Relaxed structures: Fm-3m NaCl(100) on I4/mmm BaO2(001)

1 cell of NaCl(100) on 1 of BaO2(001), with [01-1] along [100]; the film is strained by −3.4% and −3.4% in the plane and +1.5% along its normal. The learned potential PET-MAD placed the film on the substrate, for up to three pairs of terminations. DFT then relaxed up to 6 Å on each side of the interface, with the rest of the substrate held and the rest of the film rigid, and the same atoms of each slab alone.

The interface (6 Ba, 7 Cl, 7 Na and 12 O atoms), relaxed in r2SCAN+rVV10:
32
Lattice="3.7904 0 0 0 3.7904 0 0 0 51.2" pbc="T T F"
O 3.787 3.781 6.677
Ba 1.89 1.881 7.436
O 3.784 3.783 8.171
O 1.892 1.896 10.074
Ba 3.787 3.784 10.816
O 1.895 1.895 11.553
O 0 0 13.469
Ba 1.895 1.895 14.214
O 0 0 14.959
O 1.895 1.895 16.876
Ba 0 0 17.621
O 1.895 1.895 18.366
O 0 0 20.282
Ba 1.895 1.896 21.033
O 0 0.002 21.761
O 1.896 1.9 23.701
Ba 0.001 0.004 24.422
O 1.896 1.899 25.183
Na 1.895 1.904 27.519
Cl 3.79 0.009 27.599
Na 3.789 0.013 30.409
Cl 1.894 1.908 30.376
Cl 3.789 0.015 33.213
Na 1.893 1.911 33.213
Na 3.789 0.015 36.031
Cl 1.893 1.911 36.031
Cl 3.789 0.015 38.849
Na 1.893 1.911 38.849
Na 0.004 0.017 41.688
Cl 1.899 1.911 41.652
Na 1.897 1.91 44.416
Cl 0.003 0.015 44.539

The strained slab of Fm-3m NaCl(100) alone (7 Cl and 7 Na atoms), relaxed in r2SCAN+rVV10:
14
Lattice="3.7904 0 0 0 3.7904 0 0 0 30.24" pbc="T T F"
Cl 3.79 0.02 6.615
Na 1.894 1.915 6.741
Na 3.788 0.02 9.458
Cl 1.893 1.914 9.498
Cl 3.788 0.022 12.299
Na 1.893 1.917 12.299
Na 3.788 0.022 15.117
Cl 1.893 1.917 15.117
Cl 3.788 0.022 17.935
Na 1.893 1.917 17.935
Cl 1.899 1.918 20.738
Na 0.004 0.024 20.774
Na 1.897 1.917 23.502
Cl 0.002 0.021 23.625
